Relaxed structures from a DFT study of randomly placed Ni atoms on Si sites in NiSi (Pnma); 12.0 per 100 lattice sites, or 24% of the Si sites

They can include metastable forms, forms that only their symmetry keeps from distorting, and reference structures, such as a clean host or a free molecule. Many lattices were held, and may come from another functional. Learned potentials proposed many of the starting structures, and made any amorphous part.

A periodic cell (119 Ni and 73 Si atoms), relaxed in PBEsol with the lattice free:
192
Lattice="0.0717 7.976 -9.6836 -8.9255 -8.0127 -4.8009 -8.9361 7.9526 4.8949" pbc="T T T"
Ni -9.256 2.952 -12.652
Si -10.626 1.047 -12.509
Ni -8.341 0.714 -11.652
Ni -11.526 2.946 -11.431
Ni -3.924 5.073 -11.389
Si -7.387 2.802 -11.233
Ni -8.243 4.907 -11.239
Si -4.619 2.977 -10.426
Ni -10.711 5.065 -10.373
Ni -6.161 1.136 -10.269
Si -9.158 -0.899 -10.198
Ni -10.725 0.791 -10.168
Ni -9.398 2.915 -10.177
Ni -5.993 4.984 -10.146
Si -9.442 6.95 -10.112
Ni -14.948 5.054 -9.945
Si -3.811 4.918 -9.07
Ni -11.643 6.99 -9.127
Si -8.195 -3.021 -8.982
Ni -7.057 -0.999 -9.012
Ni -8.481 1.006 -9.037
Ni -11.543 2.857 -9.015
Si -8.886 4.758 -8.958
Si -12.69 4.896 -9.019
Ni -7.14 3.143 -8.917
Ni -7.465 6.595 -8.88
Si -8.304 8.915 -8.921
Ni -16.022 7.161 -8.816
Ni -2.879 7.068 -8.63
Ni -0.515 7.07 -8.364
Ni -13.802 2.813 -8.109
Ni -4.851 2.867 -8.053
Ni -5.186 7.114 -8.001
Ni -9.345 -1.057 -7.876
Si -6.441 0.982 -7.928
Si -11.07 9.136 -7.884
Si -10.48 1.07 -7.772
Si -6.122 4.937 -7.773
Ni -10.787 5.004 -7.758
Ni -13.799 6.785 -7.846
Si -14.895 9.022 -7.792
Si -10.648 -3.15 -7.724
Si -1.647 5.135 -7.692
Ni -9.616 7.315 -7.693
Si -6.148 9.228 -7.662
Ni -9.239 2.974 -7.616
Si -15.081 4.744 -7.631
Ni -12.832 0.692 -6.788
Ni -3.935 5.052 -6.764
Ni -3.958 8.918 -6.78
Ni -8.573 -3.063 -6.682
Ni -3.704 0.949 -6.661
Si -2.78 3.051 -6.659
Ni -8.403 5.195 -6.75
Si -7.267 -1.134 -6.599
Ni -11.541 2.884 -6.595
Ni -13.009 4.778 -6.631
Ni -17.353 5.201 -6.644
Si -11.759 6.823 -6.644
Ni -11.444 10.976 -6.641
Ni -6.908 11.081 -6.606
Ni -8.387 12.967 -6.555
Si -7.07 2.996 -6.528
Si -6.941 7.001 -6.491
Ni -12.912 8.914 -6.542
Ni -8.216 8.924 -6.522
Si -11.176 -1.065 -6.4
Ni -8.371 1.025 -6.392
Si -15.667 6.959 -6.432
Si -2.814 6.985 -6.262
Si -4.753 11.047 -5.657
Ni -6.042 0.761 -5.636
Ni -4.877 2.985 -5.556
Si -9.4 11.074 -5.622
Ni -10.513 8.864 -5.532
Ni -9.209 -5.057 -5.449
Si -4.962 -1.196 -5.387
Ni -10.709 0.965 -5.401
Ni -13.726 2.779 -5.427
Si -9.547 3.106 -5.366
Ni -15.211 4.894 -5.361
Ni -6.321 4.96 -5.416
Ni -4.879 6.979 -5.382
Ni -10.674 -3.1 -5.296
Ni -6.351 -3.049 -5.285
Ni -9.194 -1.083 -5.289
Ni -10.891 5.032 -5.33
Ni -1.545 5.186 -5.333
Ni -13.659 6.868 -5.277
Si -9.382 6.854 -5.327
Ni -6.072 9.13 -5.218
Ni -10.565 13.189 -5.134
Si -8.468 -6.844 -4.315
Si -12.781 1.034 -4.27
Si -4.051 1.208 -4.318
Ni -7.268 2.603 -4.314
Ni -2.735 3.229 -4.295
Si -4.262 4.956 -4.324
Si -3.924 8.884 -4.345
Ni -7.256 11.097 -4.255
Si -8.526 -3.058 -4.238
Si -13.21 4.84 -4.168
Ni -8.572 4.909 -4.248
Ni -7.313 7.152 -4.209
Si -12.97 8.822 -4.21
Si -8.404 9.152 -4.241
Ni -11.537 10.789 -4.177
Si -8.316 13.063 -4.205
Ni -11.679 -1.186 -4.141
Ni -15.963 2.776 -4.123
Ni -11.608 3.083 -4.071
Ni -11.502 7.057 -4.082
Si -8.798 0.78 -4.045
Ni -7.064 -4.954 -3.892
Ni -7.107 -0.948 -3.945
Ni -2.846 6.856 -3.815
Ni -13.952 -1.08 -3.366
Ni -0.428 3.023 -3.391
Ni -4.82 -1.009 -3.122
Ni -4.904 2.992 -3.086
Si -6.607 4.622 -3.088
Si -1.765 1.177 -2.96
Ni -9.345 2.851 -2.972
Si -10.528 4.857 -2.999
Ni -5.265 6.693 -2.973
Si -10.585 8.939 -2.966
Ni -9.423 11.083 -3.027
Si -10.796 -3.233 -2.939
Si -6.156 -3.02 -2.882
Si -15.142 0.851 -2.933
Ni -10.836 0.863 -2.924
Ni -13.844 2.845 -2.872
Si -6.159 8.968 -2.863
Ni -9.443 -1.286 -2.801
Si -6.21 1.007 -2.847
Ni -15.176 4.94 -2.839
Ni -9.403 6.868 -2.849
Ni -13.843 7.013 -2.785
Si -2.574 -1.066 -1.97
Ni -3.795 5.04 -1.965
Ni -17.353 1.046 -1.942
Ni -8.461 8.922 -1.881
Ni -13.027 -2.827 -1.826
Ni -15.848 -1.031 -1.777
Si -11.642 -0.96 -1.813
Ni -13.08 0.787 -1.824
Ni -3.959 0.877 -1.846
Si -11.623 2.71 -1.818
Ni -7.045 2.814 -1.785
Ni -2.522 2.922 -1.799
Si -16.143 3.079 -1.789
Si -11.719 6.784 -1.837
Si -7.247 6.865 -1.832
Ni -6.979 10.87 -1.825
Ni -8.429 0.785 -1.693
Si -7.177 -1.109 -1.613
Ni -12.928 4.759 -1.56
Ni -8.455 4.892 -1.577
Ni -6.058 5.03 -0.819
Si -4.727 6.896 -0.78
Si -9.004 11.094 -0.775
Si -9.195 2.886 -0.669
Ni -4.81 2.91 -0.697
Si -4.775 -1.01 -0.629
Ni -1.719 0.706 -0.565
Ni -15.312 1.16 -0.593
Ni -10.69 5.087 -0.643
Si -9.506 7.059 -0.571
Si -13.968 -0.876 -0.453
Si -13.866 2.923 -0.48
Ni -6.171 8.693 -0.515
Ni -10.49 9.316 -0.487
Ni -10.576 1.013 -0.438
Ni -6.287 0.707 -0.325
Ni -11.567 3.068 0.438
Si -3.993 4.779 0.408
Si -4.031 1.135 0.521
Ni -7.353 6.7 0.488
Ni -11.63 7.277 0.494
Si -8.351 8.915 0.533
Ni -13.096 1.023 0.604
Ni -2.581 2.86 0.599
Ni -7.129 3.135 0.597
Si -8.755 4.897 0.786
Si -12.597 5.055 0.833
Ni -9.349 2.79 1.722
Ni -4.852 3.109 1.738
Ni -13.685 3.127 1.81
Ni -9.449 7.116 1.751
Si -6.325 4.994 1.925
Ni -10.676 4.984 1.983
Si -8.99 7.037 3.999

A periodic cell (119 Ni and 73 Si atoms), relaxed in PBEsol with the lattice free:
192
Lattice="-0.4981 -0.2305 -9.6682 -9.4438 -11.5684 -0.6592 -9.3593 11.4928 -0.2522" pbc="T T T"
Ni -13.019 -0.969 -10.26
Ni -12.928 -4.978 -10.062
Ni -9.53 -6.735 -9.912
Ni -11.4 4.507 -9.756
Ni -17.273 -0.873 -9.626
Ni -8.087 -9.049 -9.477
Ni -11.448 0.786 -9.466
Si -9.424 -2.853 -9.383
Si -9.063 0.833 -9.41
Si -4.347 0.521 -9.259
Ni -13.946 1.054 -9.342
Si -13.792 4.555 -9.299
Ni -7.737 6.625 -9.344
Si -16.518 -2.96 -9.202
Ni -3.401 2.578 -9.154
Si -9.069 4.646 -9.23
Si -13.397 -3.02 -9.095
Ni -7.594 -1.207 -9.056
Ni -4.741 4.655 -9.111
Si -11.064 8.088 -9.146
Si -4.446 -3.491 -8.999
Ni -10.567 -4.791 -8.857
Ni -8.072 -4.749 -8.853
Ni -7.65 2.532 -8.908
Ni -11.871 -6.915 -8.767
Si -7.487 -6.954 -8.698
Si -16.092 0.781 -8.682
Ni -15.096 -4.636 -8.58
Ni -14.968 -1.296 -8.466
Ni -1.21 -1.14 -8.519
Ni -10.161 2.708 -8.475
Ni -12.572 6.397 -8.355
Ni -5.276 -1.372 -8.277
Ni -9.921 -0.879 -8.256
Ni -15.382 2.86 -8.257
Si -12.592 2.658 -8.207
Si -2.053 1.036 -8.103
Ni -10.024 6.342 -8.073
Ni -9.28 -10.817 -7.969
Ni -5.812 -5.298 -7.966
Si -12.646 -0.761 -7.979
Si -6.637 0.626 -8.005
Ni -6.857 4.698 -7.991
Si -6.803 -3.099 -7.942
Ni -10.548 -8.671 -7.778
Ni -11.477 -2.715 -7.819
Ni -5.401 2.562 -7.81
Ni -12.805 -4.895 -7.697
Ni -9.354 -6.424 -7.372
Si -3.217 -1.409 -7.405
Ni -9.124 8.652 -7.36
Si -17.338 -1.01 -7.268
Ni -11.43 4.463 -7.193
Si -8.408 -8.826 -7.075
Ni -11.494 0.954 -7.062
Ni -9.166 -3.157 -7.038
Ni -14.041 0.84 -6.988
Ni -8.982 1.173 -6.954
Ni -13.903 4.434 -7.041
Si -7.904 6.468 -6.947
Ni -16.259 -3.018 -6.814
Ni -4.463 0.474 -6.795
Ni -9.016 4.332 -6.825
Ni -4.673 4.73 -6.763
Ni -11.565 8.172 -6.803
Ni -13.735 -2.816 -6.749
Si -8.098 -1.055 -6.696
Si -10.857 -4.761 -6.593
Ni -4.732 -3.217 -6.64
Si -7.299 2.781 -6.565
Si -3.396 2.91 -6.609
Si -7.736 -4.98 -6.496
Ni -16.419 1.057 -6.393
Ni -7.129 -7.154 -6.259
Si -10.398 10.334 -6.296
Ni -11.456 -6.965 -6.164
Si -14.788 -4.969 -6.228
Si -10.592 -0.885 -6.089
Si -15.008 -1.013 -6.016
Si -12.623 6.045 -5.966
Si -10.397 2.764 -5.929
Ni -2.193 0.855 -5.835
Ni -12.668 2.702 -5.794
Ni -7.086 -2.941 -5.652
Si -5.528 -1.239 -5.68
Ni -6.929 0.664 -5.706
Si -14.956 2.799 -5.738
Ni -9.952 6.536 -5.703
Ni -9.326 -11.104 -5.49
Si -10.38 -9.099 -5.45
Ni -6.848 4.64 -5.469
Ni -5.68 -5.152 -5.361
Ni -12.827 -0.911 -5.423
Ni -12.693 -4.884 -5.25
Ni -11.257 -2.875 -5.327
Ni -5.269 2.451 -5.272
Si -9.248 -6.685 -5.071
Ni -3.205 -1.507 -5.052
Si -8.899 8.503 -5.046
Ni -16.992 -1.198 -4.916
Ni -11.266 4.588 -4.705
Ni -8.17 -8.743 -4.573
Si -9.115 -2.874 -4.644
Si -8.993 0.905 -4.603
Ni -11.342 0.971 -4.645
Ni -7.584 6.71 -4.576
Ni -14.015 1.019 -4.546
Si -11.254 7.997 -4.451
Si -4.013 0.688 -4.382
Ni -13.771 4.47 -4.429
Si -8.933 4.694 -4.434
Si -4.456 -3.48 -4.276
Si -13.419 -2.944 -4.342
Ni -4.59 4.667 -4.343
Si -16.087 -3.105 -4.182
Ni -3.075 2.792 -4.157
Ni -10.367 -4.883 -4.089
Ni -7.918 -4.759 -4.051
Si -16.267 0.835 -4.104
Ni -7.557 -1.053 -4.04
Ni -7.48 2.655 -4.02
Ni -10.282 10.044 -3.95
Si -6.728 -6.793 -3.926
Si -11.945 -6.706 -3.899
Ni -14.716 -4.772 -3.758
Ni -10.13 -0.977 -3.708
Ni -14.809 -1.164 -3.55
Ni -9.958 2.788 -3.515
Ni -5.094 -1.347 -3.381
Si -12.655 2.658 -3.448
Ni -12.523 6.487 -3.382
Ni -10.38 -8.506 -3.273
Si -6.331 0.748 -3.344
Ni -15.302 2.752 -3.285
Si -6.726 -3.009 -3.214
Ni -1.974 0.786 -3.231
Si -6.501 4.737 -3.152
Ni -9.953 6.396 -3.249
Si -12.502 -0.638 -3.14
Ni -9.041 -10.893 -2.956
Si -11.212 -2.92 -2.983
Ni -9.035 -6.534 -2.774
Ni -5.729 -5.025 -2.847
Ni -12.472 -4.806 -2.783
Ni -5.288 2.621 -2.684
Ni -8.748 8.563 -2.693
Si -2.942 -1.278 -2.634
Si -17.006 -1.161 -2.474
Si -11.3 4.599 -2.445
Ni -8.994 -2.91 -2.264
Ni -8.754 0.885 -2.256
Si -8.305 -8.661 -2.163
Ni -11.289 1.024 -2.22
Ni -13.774 1 -2.104
Ni -7.514 6.561 -2.119
Ni -11.17 8.399 -2.125
Ni -13.257 -2.597 -1.992
Ni -15.688 -3.003 -1.904
Ni -4.176 0.487 -1.897
Ni -8.965 4.533 -1.934
Ni -4.395 4.703 -1.881
Ni -13.695 4.796 -1.881
Ni -16.231 0.937 -1.817
Si -2.977 2.555 -1.825
Si -7.673 -0.994 -1.718
Si -7.528 2.796 -1.727
Ni -11.517 -6.935 -1.605
Si -7.888 -4.932 -1.588
Ni -4.361 -3.222 -1.624
Ni -6.843 -7.009 -1.489
Si -10.43 -4.971 -1.504
Si -10.055 10.291 -1.529
Si -14.531 -4.945 -1.358
Si -10.219 -0.716 -1.181
Si -14.744 -0.912 -1.147
Si -10.068 2.707 -1.109
Si -11.96 6.577 -1.095
Si -14.741 2.801 -0.976
Ni -12.36 2.943 -1.046
Ni -6.855 -2.972 -0.915
Si -5.243 -1.236 -0.868
Ni -6.454 0.963 -0.906
Ni -9.591 6.765 -0.87
Ni -6.648 4.701 -0.803
Ni -10.963 -2.788 -0.703
Ni -1.771 0.789 -0.716
Si -8.971 -10.665 -0.624
Ni -10.015 -8.651 -0.647
Si -5.547 -5.005 -0.561
Si -5.129 3.006 -0.394
Ni -8.517 8.935 -0.284
Ni -2.879 -1.425 -0.239

A periodic cell (119 Ni and 73 Si atoms), relaxed in PBEsol with the lattice free:
192
Lattice="4.3476 0.288 -9.6316 8.9511 7.9433 4.755 4.421 -16.1176 0.3884" pbc="T T T"
Si 4.975 -2.522 -9.158
Ni 9.176 -14.798 -8.791
Ni 5.897 -4.561 -8.849
Si 6.725 1.263 -7.87
Si 7.116 -2.691 -7.772
Ni 8.067 -5.017 -7.645
Ni 8.391 -12.835 -7.492
Ni 6.991 -10.86 -7.524
Ni 11.328 -10.865 -7.43
Ni 8.473 -8.823 -7.406
Si 7.14 -7.05 -7.327
Ni 9.307 -2.958 -6.879
Ni 4.922 -2.879 -6.886
Ni 6.293 -0.785 -6.686
Ni 4.741 1.132 -6.708
Si 10.441 -0.852 -6.554
Ni 8.996 0.986 -6.639
Si 10.264 3.034 -6.56
Ni 9.472 -6.633 -6.369
Si 6.019 -4.866 -6.401
Si 10.936 -4.699 -6.409
Ni 10.521 -12.964 -6.258
Ni 9.178 -10.92 -6.235
Si 6.463 -9.102 -6.175
Si 10.437 -8.989 -6.182
Ni 5.026 -7.08 -6.123
Ni 13.682 -10.985 -5.999
Ni 3.973 -0.922 -5.626
Ni 11.361 1.208 -5.603
Ni 11.46 -2.646 -5.535
Si 7.98 3.226 -5.497
Si 8.553 -4.661 -5.352
Ni 6.917 -2.938 -5.411
Si 8.16 -0.971 -5.417
Si 12.734 3.348 -5.358
Ni 11.688 -7.032 -5.327
Ni 12.993 -4.702 -5.277
Ni 15.854 -6.989 -5.227
Si 12.952 -0.705 -5.202
Ni 6.954 1.166 -5.241
Ni 11.514 5.542 -5.237
Ni 6.981 -14.935 -5.147
Ni 7.168 -6.511 -5.138
Ni 7.034 -10.99 -4.969
Si 3.866 -5.168 -4.986
Ni 8.474 -12.954 -4.928
Ni 11.362 -10.897 -4.859
Ni 8.409 -8.883 -4.929
Si 12.655 -9.012 -4.771
Ni 9.261 -2.801 -4.352
Si 4.653 -2.714 -4.358
Si 4.715 1.083 -4.408
Si 9.273 1.221 -4.371
Si 13.733 -6.63 -4.307
Ni 10.606 -5.088 -4.169
Ni 10.662 -0.732 -4.211
Ni 10.799 3.229 -4.211
Si 9.435 5.179 -4.09
Si 9.107 -6.963 -4.04
Ni 6.129 -0.888 -3.994
Ni 6.025 -12.924 -3.877
Si 9.233 -10.922 -3.937
Ni 6.105 -9.092 -3.851
Ni 5.944 -4.625 -3.89
Si 13.753 -2.933 -3.926
Ni 14.723 -8.643 -3.765
Ni 15.106 -4.949 -3.842
Ni 15.008 -0.892 -3.809
Si 13.924 1.186 -3.801
Ni 6.092 3.163 -3.822
Ni 10.561 -8.77 -3.705
Si 5.179 -6.934 -3.723
Ni 12.694 7.067 -3.357
Ni 3.818 -0.795 -3.212
Si 11.446 1.125 -3.174
Ni 8.513 3.176 -3.163
Ni 8.382 -4.943 -3.063
Ni 11.485 -2.856 -3.059
Ni 8.421 -0.864 -3.09
Ni 2.621 -2.993 -3.042
Si 7.294 -2.895 -3.042
Si 7.127 1.104 -2.954
Si 11.71 5.037 -2.964
Si 11.653 -6.864 -2.89
Si 6.662 -15.217 -2.843
Si 16.176 -6.898 -2.818
Ni 12.744 -0.756 -2.774
Si 7.087 -11.176 -2.699
Ni 4.01 -8.82 -2.732
Ni 7.139 -7.067 -2.685
Ni 3.843 -5.139 -2.682
Ni 12.784 -4.841 -2.739
Ni 12.768 2.88 -2.563
Ni 8.108 -13.412 -2.457
Si 11.578 -11.038 -2.5
Ni 12.64 -8.997 -2.405
Ni 8.324 -9.243 -2.35
Ni 5.086 -2.812 -2.047
Ni 1.671 -0.958 -1.992
Ni 9.286 1.066 -1.991
Ni 9.553 -6.953 -1.86
Ni 13.936 -6.847 -1.919
Ni 5.062 0.838 -1.903
Si 10.773 7.221 -1.883
Si 10.549 -4.735 -1.814
Ni 9.242 -2.93 -1.806
Si 10.521 -1.095 -1.799
Si 10.446 3.033 -1.748
Ni 9.405 5.244 -1.721
Ni 9.422 -11.348 -1.559
Si 6.487 -5.106 -1.582
Si 6.522 -0.995 -1.589
Si 6.01 -13.058 -1.462
Ni 4.93 -10.935 -1.545
Si 6.087 -8.866 -1.451
Si 15.375 -4.86 -1.474
Ni 13.801 -2.835 -1.482
Si 6.436 3.033 -1.519
Si 10.437 -9.119 -1.317
Ni 4.892 -6.836 -1.348
Si 3.706 -0.971 -0.97
Ni 11.508 0.921 -0.935
Ni 2.796 1.227 -0.831
Ni 11.667 4.726 -0.754
Ni 11.569 -7.183 -0.555
Ni 8.584 -4.99 -0.573
Ni 7.083 -3.059 -0.558
Ni 2.775 -3.045 -0.549
Ni 11.594 -2.982 -0.532
Ni 8.596 -0.959 -0.493
Ni 7.08 1.027 -0.547
Ni 8.527 3.085 -0.541
Ni 7.062 -10.963 -0.417
Si 12.922 -5.146 -0.421
Ni 7.223 -7.104 -0.255
Si 3.92 -4.999 -0.329
Si 12.84 -0.939 -0.333
Ni 4.072 -9.077 -0.216
Si 8.359 -12.878 -0.097
Ni 11.551 -10.896 -0.071
Si 12.886 -9.003 -0.147
Ni 2.742 -6.948 0.049
Si 8.358 -9.197 0.107
Ni 10.569 6.812 0.309
Si 5.049 -2.914 0.393
Si 9.36 0.991 0.398
Si 9.426 -6.814 0.488
Ni 1.864 -0.899 0.474
Si 4.89 0.904 0.481
Ni 10.849 -5.055 0.648
Ni 13.666 -7.063 0.705
Ni 9.45 -2.965 0.656
Ni 10.753 2.724 0.681
Si 9.496 4.797 0.672
Ni 6.133 -12.977 0.821
Ni 6.47 -0.996 0.837
Ni 10.796 -0.83 0.751
Ni 6.231 2.946 0.803
Si 4.944 -7.21 0.91
Ni 6.021 -5.002 0.894
Si 13.579 -3.035 0.901
Si 4.836 -11.001 0.987
Ni 6.307 -9.037 1.039
Ni 9.222 -11.098 1.103
Ni 10.43 -8.83 1.056
Ni 4.11 -1.132 1.452
Ni 3.935 2.728 1.743
Ni 8.465 -4.996 1.844
Si 7.519 -2.887 1.762
Si 7.246 0.981 1.77
Si 11.733 -7.029 1.936
Ni 8.528 2.868 1.908
Si 6.966 4.86 1.887
Si 7.317 -7.051 2.014
Ni 11.53 -2.905 1.957
Ni 12.648 -9.299 2.075
Ni 8.659 -0.777 2.054
Ni 12.828 -4.977 2.184
Si 11.513 0.872 2.265
Ni 8.311 -9.128 2.589
Ni 9.595 -6.978 2.846
Si 10.553 -4.797 2.98
Si 10.658 3.18 2.979
Ni 9.158 4.97 2.996
Ni 13.68 -7.052 3.187
Ni 9.379 -2.858 3.253
Si 10.512 -9.138 3.41
Ni 10.845 -0.972 3.367
Ni 9.495 1.183 3.542
Si 8.725 7.143 3.993
Ni 11.627 -3.26 4.408
Si 12.787 -5.264 4.585
